Relaxed structures: R-3c Ga2O3(0001) on P312 SrGeTeO6(0001)

2 cells of Ga2O3(0001) on 2 of SrGeTeO6(0001), with [1-210] along [2-1-10]; the film is strained by +1.6% and +1.6% in the plane and −1.0% along its normal. The learned potential PET-MAD placed the film on the substrate, for up to three pairs of terminations. DFT then relaxed up to 6 Å on each side of the interface, with the rest of the substrate held and the rest of the film rigid, and the same atoms of each slab alone.

The interface (32 Ga, 8 Ge, 96 O, 8 Sr and 8 Te atoms), relaxed in r2SCAN+rVV10:
152
Lattice="-2.5336 4.3884 0 -7.6009 -4.3884 0 0 0 51.84" pbc="T T F"
Sr -10.077 -0.023 6.795
O -7.127 -0.027 7.92
O -6.67 -2.678 7.994
O -9.118 -1.751 7.95
O -4.068 -1.63 8.003
O -1.886 -0.025 8.025
O -4.064 1.725 7.963
Te -7.565 1.483 9.034
Ge -5.075 2.885 9.047
Ge -7.582 -1.424 9.086
Te -2.56 1.442 9.108
O -8.542 -2.694 10.144
O -6.032 -1.638 10.131
O -8.235 0.005 10.137
O -5.984 1.631 10.149
O -3.134 -0.051 10.165
O -3.509 2.743 10.169
Sr -7.599 -4.38 11.785
Sr -5.067 -0.01 11.783
O -6.648 -2.711 13.407
O -9.159 -1.664 13.407
O -4.092 -1.664 13.407
O -6.996 -0.013 13.407
O -1.929 -0.013 13.407
O -4.114 1.677 13.407
Te -5.067 -2.926 14.482
Ge -7.601 -1.463 14.482
Ge -2.534 -1.463 14.482
Te -2.534 1.463 14.482
O -8.554 -2.711 15.557
O -6.043 -1.664 15.557
O -8.206 -0.013 15.557
O -3.139 -0.013 15.557
O -6.02 1.677 15.557
O -3.509 2.724 15.557
Sr -5.067 0 17.181
Sr 0 0 17.181
O -6.648 -2.711 18.805
O -9.159 -1.664 18.805
O -4.092 -1.664 18.805
O -6.996 -0.013 18.805
O -1.929 -0.013 18.805
O -4.114 1.677 18.805
Te -5.067 -2.926 19.88
Ge -7.601 -1.463 19.88
Ge -2.534 -1.463 19.88
Te -2.534 1.463 19.88
O -8.554 -2.711 20.954
O -6.043 -1.664 20.954
O -8.206 -0.013 20.954
O -3.139 -0.013 20.954
O -6.02 1.677 20.954
O -3.509 2.724 20.954
Sr -5.076 0.028 22.566
Sr -2.521 4.361 22.593
O -4.098 -1.65 24.136
O -7.03 -0.002 24.147
O -6.737 -2.7 24.217
O -4.082 1.695 24.18
O -9.152 -1.652 24.34
O -1.862 0.037 24.26
Te -5.113 -2.911 25.223
Ge -2.52 -1.454 25.234
Ge -7.608 -1.395 25.332
Te -2.55 1.479 25.365
O -6.063 -1.632 26.304
O -3.14 -0.05 26.317
O -6.094 1.781 26.3
O -8.168 0.032 26.355
O -3.603 2.65 26.417
O -1.02 1.731 26.617
Sr -5.079 0.109 27.591
Ga -1.083 1.661 28.575
O -6.983 -2.776 29.342
O -2.037 0.245 29.344
O -1.891 3.174 29.321
O -7.041 0.197 29.407
O -4.497 -1.113 29.54
O -4.458 1.642 29.482
Ga -6.221 1.726 30.045
Ga -3.591 3.212 30.094
Ga -6.267 -1.311 30.267
Ga -8.74 0.17 30.429
Ga -3.575 0.303 30.658
O -5.291 -2.637 31.514
O -2.719 -1.251 31.561
O -7.681 -1.234 31.634
O -0.296 0.073 31.564
O -5.402 0.228 31.644
O -2.839 1.822 31.644
Ga -1.066 1.665 32.377
Ga -6.148 1.74 32.615
Ga -6.2 -1.174 33.02
Ga -3.549 3.165 32.978
O -7.122 -2.679 33.817
O -4.433 -1.323 33.844
O -1.84 0.354 33.818
O -6.911 0.396 33.886
O -4.603 1.754 33.877
O -1.824 3.04 33.856
Ga -8.681 0.26 34.65
Ga -3.613 0.26 34.65
Ga -6.147 1.722 35.256
Ga -1.08 1.722 35.256
O -7.684 -4.128 36.062
O -5.378 -2.8 36.059
O -7.911 -1.072 36.058
O -2.844 -1.072 36.058
O -5.151 0.261 36.062
O -2.845 1.588 36.059
Ga -6.146 -1.204 36.863
Ga -3.613 3.184 36.863
Ga -8.68 0.26 37.47
Ga -3.613 0.26 37.47
O -6.915 -2.533 38.272
O -4.61 -1.205 38.272
O -6.915 0.128 38.275
O -1.848 0.128 38.275
O -4.381 1.856 38.272
O -2.076 3.184 38.272
Ga -6.147 1.722 39.077
Ga -1.08 1.722 39.077
Ga -6.147 -1.204 39.683
Ga -3.613 3.185 39.683
O -5.151 -2.665 40.489
O -7.912 -1.338 40.486
O -2.845 -1.338 40.486
O -5.377 0.391 40.485
O -0.31 0.391 40.485
O -2.617 1.724 40.489
Ga -8.68 0.259 41.3
Ga -3.613 0.259 41.3
Ga -6.147 1.722 41.87
Ga -1.079 1.722 41.87
O -6.928 -2.773 42.717
O -9.465 -1.095 42.715
O -4.397 -1.095 42.715
O -7.116 0.256 42.714
O -2.049 0.256 42.714
O -4.395 1.616 42.717
Ga -6.147 -1.204 43.701
Ga -3.613 3.184 43.701
Ga -8.68 0.259 44.067
Ga -3.613 0.259 44.067
O -5.394 -2.605 44.92
O -7.736 -1.156 44.922
O -2.669 -1.156 44.922
O -5.31 0.149 44.919
O -0.242 0.149 44.919
O -2.86 1.783 44.92
Ga -6.147 1.722 45.019
Ga -1.08 1.722 45.019

The strained slab of R-3c Ga2O3(0001) alone (32 Ga and 48 O atoms), relaxed in r2SCAN+rVV10:
80
Lattice="-2.5336 4.3884 0 -7.6009 -4.3884 0 0 0 28.8" pbc="T T F"
Ga -6.141 1.729 6.601
Ga -1.073 1.73 6.601
O -6.893 -2.721 6.654
O -4.445 -1.086 6.654
O -7.085 0.217 6.655
O -2.017 0.217 6.654
O -4.359 1.669 6.654
O -1.911 3.303 6.654
Ga -6.141 -1.197 7.501
Ga -3.607 3.192 7.501
Ga -8.674 0.266 7.867
Ga -3.607 0.267 7.867
O -5.357 -2.554 8.855
O -7.708 -1.196 8.855
O -2.641 -1.197 8.854
O -5.358 0.161 8.854
O -0.29 0.162 8.854
O -2.823 1.835 8.854
Ga -6.141 1.729 9.711
Ga -1.074 1.729 9.711
Ga -6.141 -1.196 10.266
Ga -3.607 3.192 10.266
O -7.135 -2.651 11.084
O -4.384 -1.329 11.085
O -6.904 0.392 11.084
O -1.837 0.392 11.084
O -4.601 1.737 11.085
O -1.851 3.06 11.085
Ga -8.675 0.267 11.882
Ga -3.607 0.267 11.882
Ga -6.141 1.729 12.487
Ga -1.074 1.729 12.487
O -7.679 -4.12 13.293
O -5.372 -2.793 13.291
O -7.905 -1.064 13.29
O -2.838 -1.064 13.29
O -5.145 0.268 13.293
O -2.839 1.595 13.291
Ga -6.141 -1.197 14.094
Ga -3.607 3.192 14.094
Ga -8.675 0.267 14.701
Ga -3.607 0.267 14.701
O -6.909 -2.525 15.504
O -4.604 -1.197 15.504
O -6.91 0.135 15.506
O -1.842 0.135 15.506
O -4.375 1.863 15.504
O -2.07 3.191 15.504
Ga -6.141 1.73 16.309
Ga -1.074 1.73 16.309
Ga -6.141 -1.196 16.914
Ga -3.607 3.192 16.914
O -5.145 -2.657 17.72
O -7.906 -1.33 17.718
O -2.839 -1.33 17.718
O -5.372 0.398 17.717
O -0.304 0.398 17.717
O -2.611 1.731 17.72
Ga -8.674 0.266 18.531
Ga -3.607 0.266 18.531
Ga -6.141 1.729 19.102
Ga -1.074 1.729 19.102
O -6.923 -2.765 19.948
O -9.459 -1.088 19.947
O -4.392 -1.088 19.947
O -7.111 0.264 19.946
O -2.043 0.264 19.946
O -4.389 1.623 19.948
Ga -6.141 -1.197 20.932
Ga -3.608 3.192 20.932
Ga -8.675 0.266 21.299
Ga -3.607 0.266 21.299
O -5.388 -2.598 22.151
O -7.73 -1.148 22.153
O -2.663 -1.148 22.153
O -5.304 0.156 22.151
O -0.237 0.156 22.151
O -2.854 1.791 22.151
Ga -6.141 1.729 22.251
Ga -1.074 1.729 22.251
